Relaxed point defects in InBO3 (R-3c)

Each is one defect in a periodic cell, named by the atoms that it adds and removes. Nearby atoms may have rearranged, and its site needn't be the most stable one. Unless it was free, the lattice is the bulk crystal's, which may come from another functional.

P in place of one O atom (B16In16O47P, charge +3), loosely relaxed in HSE06:
80
Lattice="-4.8409 -8.3846 0 -9.6817 0 0 -4.8409 -2.7949 -10.3409" pbc="T T T"
O -8.919 -6.876 -9.067
O -10.979 -5.719 -9.11
B -9.601 -5.696 -9.143
O -8.992 -4.47 -9.097
O -14.041 -4.198 -9.056
O -11.153 -2.661 -9.058
B -16.688 -9.909 -9.006
O -13.422 -9.751 -9.047
B -12.052 -9.765 -9.021
O -16.246 -8.647 -9.05
O -11.349 -8.578 -9.018
O -13.801 -6.636 -8.976
B -14.617 -5.573 -9.003
O -6.273 -5.595 -9.023
O -6.519 -2.585 -9.035
O -18.134 -10.147 -8.742
P -13.556 -3.135 -7.929
In -14.484 -8.379 -7.739
In -7.42 -4.241 -7.737
In -9.746 -8.252 -7.648
In -11.58 -4.463 -7.619
B -5.284 -2.794 -6.718
O -7.955 -8.262 -6.457
O -15.588 -7.019 -6.453
B -7.278 -7.041 -6.468
O -8.018 -5.884 -6.475
O -8.266 -2.655 -6.489
O -15.269 -9.99 -6.431
O -10.417 -9.92 -6.406
O -12.8 -8.148 -6.415
B -12.164 -6.945 -6.393
O -10.78 -6.852 -6.446
O -12.845 -5.754 -6.414
O -5.792 -3.982 -6.355
B -9.619 -2.715 -6.374
O -10.176 -3.972 -6.277
In -12.13 -9.723 -5.067
In -4.878 -5.607 -5.122
In -7.156 -9.636 -4.994
In -9.641 -5.622 -5.029
O -3.801 -4.122 -3.99
B -9.667 -8.396 -3.871
O -11.032 -8.347 -3.858
O -8.951 -7.223 -3.865
O -6.568 -5.35 -3.865
B -12.112 -4.157 -3.908
B -7.246 -4.158 -3.858
O -11.406 -2.97 -3.909
O -4.146 -1.205 -3.914
B -14.477 -8.33 -3.809
O -6.168 -8.28 -3.778
O -13.777 -7.16 -3.839
O -11.417 -5.341 -3.832
O -8.618 -4.187 -3.84
O -6.602 -2.955 -3.834
O -9.012 -1.166 -3.823
In -12.075 -6.962 -2.55
In -7.291 -6.91 -2.579
In -9.65 -2.837 -2.59
In -4.87 -2.783 -2.616
O -10.769 -1.52 -1.357
O -7.89 -8.607 -1.322
O -10.351 -6.778 -1.293
O -5.589 -6.695 -1.303
B -9.682 -5.588 -1.265
O -8.308 -5.587 -1.262
B -4.845 -5.533 -1.281
O -10.352 -4.392 -1.25
O -5.518 -4.348 -1.287
O -3.17 -2.622 -1.305
B -2.459 -1.464 -1.347
O -5.908 -1.368 -1.308
O -12.807 -8.543 -1.212
O -13.163 -5.621 -1.231
O -7.994 -2.539 -1.196
B -7.277 -1.365 -1.239
In -5.041 -8.384 -0.312
In -9.579 -8.389 -0.085
In -12.079 -4.22 -0.04
In -7.279 -4.21 -0.035

P in place of one O atom (B16In16O47P, charge +2, atomic moments summing to 0.7 μB), loosely relaxed in HSE06:
80
Lattice="-4.8409 -8.3846 0 -9.6817 0 0 -4.8409 -2.7949 -10.3409" pbc="T T T"
O -10.947 -5.747 -9.17
B -9.574 -5.681 -9.154
O -16.184 -8.616 -9.076
O -8.882 -6.857 -9.054
B -14.495 -5.592 -9.053
O -8.959 -4.464 -9.137
O -13.794 -4.4 -9.09
O -11.256 -2.644 -9.129
O -13.407 -9.8 -9.049
B -12.036 -9.798 -9.032
O -11.347 -8.602 -9.039
O -13.782 -6.772 -9.032
O -6.186 -5.592 -9.05
O -6.492 -2.608 -9.027
B -16.686 -9.846 -8.947
O -8.372 -9.961 -8.395
In -11.858 -4.486 -7.887
In -7.348 -4.223 -7.777
In -14.465 -8.369 -7.744
In -9.782 -8.2 -7.654
P -13.164 -2.587 -7.105
B -5.269 -2.678 -6.558
O -15.253 -9.984 -6.481
O -10.649 -9.844 -6.472
O -15.601 -6.991 -6.452
B -7.291 -6.98 -6.452
O -8.003 -5.807 -6.481
O -12.883 -5.743 -6.455
O -10.333 -4.011 -6.471
B -9.699 -2.79 -6.475
O -8.335 -2.751 -6.482
O -8.006 -8.164 -6.41
O -12.861 -8.118 -6.372
B -12.195 -6.93 -6.389
O -10.819 -6.864 -6.433
O -5.745 -3.912 -6.358
In -12.234 -9.742 -5.075
In -9.686 -5.569 -5.11
In -4.9 -5.588 -5.149
In -7.173 -9.653 -5.02
O -3.806 -4.111 -4.011
O -11.072 -8.365 -3.863
B -9.699 -8.377 -3.881
O -8.999 -7.192 -3.871
O -11.442 -5.356 -3.857
O -6.588 -5.358 -3.869
B -12.115 -4.163 -3.924
O -8.644 -4.176 -3.881
B -7.271 -4.167 -3.876
O -11.4 -2.983 -3.913
O -6.61 -2.969 -3.857
O -4.177 -1.192 -3.918
B -14.517 -8.314 -3.803
O -6.206 -8.286 -3.815
O -13.822 -7.141 -3.821
O -9.047 -1.147 -3.805
In -12.085 -6.981 -2.555
In -7.271 -6.95 -2.572
In -9.666 -2.835 -2.594
In -4.872 -2.807 -2.616
O -10.755 -1.491 -1.352
B -2.444 -1.461 -1.354
O -7.917 -8.627 -1.343
O -10.354 -6.796 -1.305
B -9.68 -5.612 -1.3
O -8.306 -5.615 -1.297
O -10.348 -4.416 -1.297
O -5.509 -4.445 -1.324
O -7.95 -2.594 -1.281
O -3.142 -2.636 -1.333
B -7.254 -1.406 -1.277
O -5.884 -1.404 -1.312
O -12.787 -8.592 -1.238
O -5.531 -6.816 -1.225
O -13.134 -5.661 -1.185
B -4.824 -5.63 -1.248
In -9.592 -8.397 -0.082
In -7.265 -4.253 -0.068
In -9.754 -0.145 -0.111
In -12.037 -4.195 -0.036

P in place of one O atom (B16In16O47P, charge +1), loosely relaxed in HSE06:
80
Lattice="-4.8409 -8.3846 0 -9.6817 0 0 -4.8409 -2.7949 -10.3409" pbc="T T T"
O -13.812 -4.443 -9.197
O -11.276 -2.611 -9.16
O -13.398 -9.787 -9.06
O -16.186 -8.597 -9.075
O -13.802 -6.794 -9.055
O -8.914 -6.844 -9.051
O -10.978 -5.716 -9.14
B -9.603 -5.663 -9.13
B -14.515 -5.611 -9.106
O -6.207 -5.605 -9.068
O -8.973 -4.452 -9.129
O -6.495 -2.606 -9.052
B -12.029 -9.79 -9.045
O -11.332 -8.6 -9.05
B -16.711 -9.824 -8.911
O -8.348 -9.933 -8.317
In -11.949 -4.427 -7.887
In -7.328 -4.214 -7.793
In -14.47 -8.358 -7.738
In -9.744 -8.249 -7.645
P -13.096 -2.576 -6.956
B -5.215 -2.739 -6.553
O -15.177 -9.96 -6.503
O -10.635 -9.905 -6.505
O -15.594 -6.956 -6.468
O -7.984 -5.746 -6.468
O -10.323 -3.995 -6.475
B -9.671 -2.783 -6.493
O -8.303 -2.774 -6.491
O -12.833 -8.143 -6.392
O -8.01 -8.082 -6.386
B -12.17 -6.954 -6.394
O -10.794 -6.897 -6.43
B -7.288 -6.929 -6.449
O -12.863 -5.776 -6.443
O -5.758 -3.948 -6.343
In -4.888 -5.581 -5.158
In -7.221 -9.7 -5.075
In -9.688 -5.554 -5.137
In -7.373 -1.381 -5.103
O -3.8 -4.123 -3.981
O -11.089 -8.364 -3.871
B -9.714 -8.361 -3.854
O -6.221 -8.322 -3.85
O -9.028 -7.166 -3.854
O -11.44 -5.367 -3.858
O -6.579 -5.367 -3.852
B -12.106 -4.167 -3.896
O -8.636 -4.184 -3.874
B -7.264 -4.177 -3.868
O -11.398 -2.992 -3.859
B -14.531 -8.337 -3.831
O -13.847 -7.154 -3.828
O -6.603 -2.978 -3.849
O -9.038 -1.159 -3.827
O -4.179 -1.159 -3.836
In -12.099 -6.986 -2.568
In -7.28 -6.971 -2.591
In -9.666 -2.83 -2.595
In -4.867 -2.8 -2.611
O -10.759 -1.48 -1.362
O -12.796 -8.602 -1.264
O -7.92 -8.621 -1.325
O -10.36 -6.793 -1.318
B -9.682 -5.609 -1.305
O -8.307 -5.617 -1.301
B -4.834 -5.631 -1.252
O -10.351 -4.413 -1.293
O -5.509 -4.44 -1.314
O -7.937 -2.608 -1.305
O -3.145 -2.631 -1.315
B -2.447 -1.456 -1.345
B -7.257 -1.413 -1.286
O -5.887 -1.405 -1.301
O -5.54 -6.816 -1.238
O -13.144 -5.668 -1.19
In -9.605 -8.379 -0.071
In -7.264 -4.252 -0.054
In -9.751 -0.136 -0.112
In -12.057 -4.205 -0.028

P in place of one O atom (B16In16O47P, atomic moments summing to 0.5 μB), relaxed in HSE06:
80
Lattice="-4.8409 -8.3846 0 -9.6817 0 0 -4.8409 -2.7949 -10.3409" pbc="T T T"
O -11.382 -2.597 -9.177
B -16.917 -9.802 -9.085
O -13.464 -9.795 -9.054
O -16.244 -8.605 -9.053
O -11.398 -8.615 -9.06
O -13.836 -6.816 -9.06
O -8.951 -6.82 -9.058
O -11.015 -5.686 -9.133
B -14.532 -5.624 -9.084
B -9.641 -5.647 -9.111
O -13.832 -4.454 -9.148
O -9.013 -4.432 -9.102
O -6.573 -2.617 -9.063
B -12.091 -9.804 -9.048
O -8.616 -9.804 -9.033
O -6.223 -5.619 -9.04
In -11.991 -4.336 -7.939
In -7.346 -4.219 -7.799
In -14.529 -8.398 -7.747
In -9.683 -8.391 -7.742
O -10.605 -9.966 -6.533
B -12.127 -7.005 -6.457
O -10.75 -6.988 -6.484
B -7.287 -6.974 -6.469
O -12.818 -5.823 -6.48
O -7.982 -5.794 -6.483
O -10.303 -4.008 -6.496
P -13.023 -2.797 -6.464
B -9.654 -2.797 -6.465
O -8.286 -2.797 -6.465
B -5.174 -2.796 -6.466
O -15.145 -9.971 -6.432
O -12.823 -8.183 -6.442
O -7.979 -8.154 -6.443
O -15.591 -6.993 -6.445
O -5.765 -4.009 -6.392
In -14.524 -5.586 -5.186
In -9.688 -5.577 -5.18
In -12.187 -9.757 -5.129
In -7.15 -9.641 -4.988
O -11.066 -8.353 -3.885
O -13.794 -7.154 -3.868
O -8.997 -7.159 -3.869
O -11.403 -5.368 -3.877
O -6.558 -5.358 -3.87
O -8.624 -4.176 -3.872
B -7.251 -4.168 -3.88
O -3.777 -4.168 -3.892
O -6.574 -2.971 -3.865
B -14.483 -8.327 -3.814
B -9.692 -8.35 -3.844
O -6.175 -8.288 -3.789
B -12.077 -4.17 -3.841
O -9.013 -1.157 -3.824
O -4.151 -1.136 -3.779
O -11.385 -2.991 -3.746
In -12.082 -6.974 -2.58
In -7.272 -6.934 -2.56
In -4.833 -2.788 -2.585
In -9.65 -2.806 -2.541
O -12.795 -8.601 -1.32
O -7.922 -8.58 -1.291
O -10.361 -6.78 -1.314
O -5.516 -6.779 -1.283
O -13.134 -5.592 -1.293
B -9.689 -5.591 -1.293
O -8.315 -5.593 -1.294
B -4.826 -5.592 -1.292
O -10.361 -4.402 -1.27
O -5.517 -4.404 -1.299
O -7.921 -2.602 -1.293
O -3.114 -2.58 -1.262
O -10.722 -1.407 -1.281
B -7.252 -1.399 -1.303
O -5.881 -1.393 -1.305
B -2.411 -1.4 -1.281
In -9.65 -8.376 -0.042
In -12.082 -4.205 -0.006
In -7.273 -4.246 -0.027
In -9.672 -0.009 0

P in place of one O atom (B16In16O47P, charge -1), relaxed in HSE06:
80
Lattice="-4.8409 -8.3846 0 -9.6817 0 0 -4.8409 -2.7949 -10.3409" pbc="T T T"
In -12.092 -7.044 -10.31
In -7.282 -7.017 -10.33
O -8.574 -9.668 -9.455
O -11.377 -2.585 -9.255
B -16.905 -9.785 -9.218
O -13.833 -4.473 -9.18
O -11.024 -5.658 -9.069
B -14.535 -5.635 -9.098
O -6.228 -5.623 -9.055
O -8.997 -4.445 -9.068
O -6.534 -2.617 -9.052
O -13.431 -9.796 -9.045
B -12.057 -9.801 -9.025
O -16.227 -8.592 -9.035
O -11.352 -8.625 -9.014
O -13.841 -6.829 -9.05
O -8.961 -6.834 -8.998
B -9.648 -5.654 -9.043
In -12.024 -4.299 -7.853
In -7.3 -4.199 -7.789
In -9.546 -8.545 -7.699
In -14.529 -8.408 -7.725
P -13.097 -2.448 -6.853
B -12.088 -7.025 -6.46
O -10.715 -7.042 -6.485
O -15.558 -6.933 -6.463
O -12.761 -5.824 -6.458
O -10.325 -4.006 -6.451
O -8.292 -2.814 -6.465
O -15.125 -9.971 -6.402
O -10.685 -9.975 -6.411
O -12.829 -8.177 -6.433
B -7.253 -6.892 -6.404
O -7.941 -5.707 -6.443
O -5.721 -4.004 -6.353
B -9.657 -2.807 -6.445
B -5.161 -2.771 -6.448
O -7.973 -8.025 -6.273
In -14.488 -5.571 -5.189
In -9.691 -5.615 -5.197
In -7.398 -1.381 -5.094
In -7.222 -9.728 -5.025
O -11.086 -8.364 -3.857
O -13.828 -7.185 -3.882
O -11.415 -5.381 -3.89
O -6.553 -5.37 -3.861
B -12.086 -4.182 -3.856
O -8.636 -4.209 -3.86
B -7.26 -4.19 -3.861
O -3.782 -4.158 -3.911
B -14.533 -8.352 -3.827
B -9.714 -8.357 -3.809
O -6.221 -8.331 -3.813
O -9.041 -7.154 -3.808
O -11.393 -3.005 -3.753
O -6.605 -2.986 -3.82
O -9.053 -1.183 -3.813
O -4.169 -1.139 -3.741
In -12.098 -6.98 -2.587
In -7.28 -6.946 -2.572
In -4.842 -2.81 -2.578
In -9.651 -2.837 -2.532
O -12.795 -8.642 -1.387
O -13.143 -5.526 -1.42
O -7.911 -8.587 -1.274
O -10.369 -6.785 -1.293
O -5.511 -6.781 -1.339
B -9.69 -5.601 -1.271
O -8.314 -5.6 -1.268
B -4.832 -5.589 -1.331
O -10.373 -4.414 -1.253
O -5.53 -4.404 -1.27
O -7.917 -2.631 -1.282
O -3.119 -2.588 -1.257
O -10.724 -1.423 -1.296
B -7.244 -1.428 -1.315
O -5.873 -1.418 -1.295
B -2.412 -1.412 -1.28
In -9.659 -0.031 -0.042
In -4.788 -0.017 -0.027
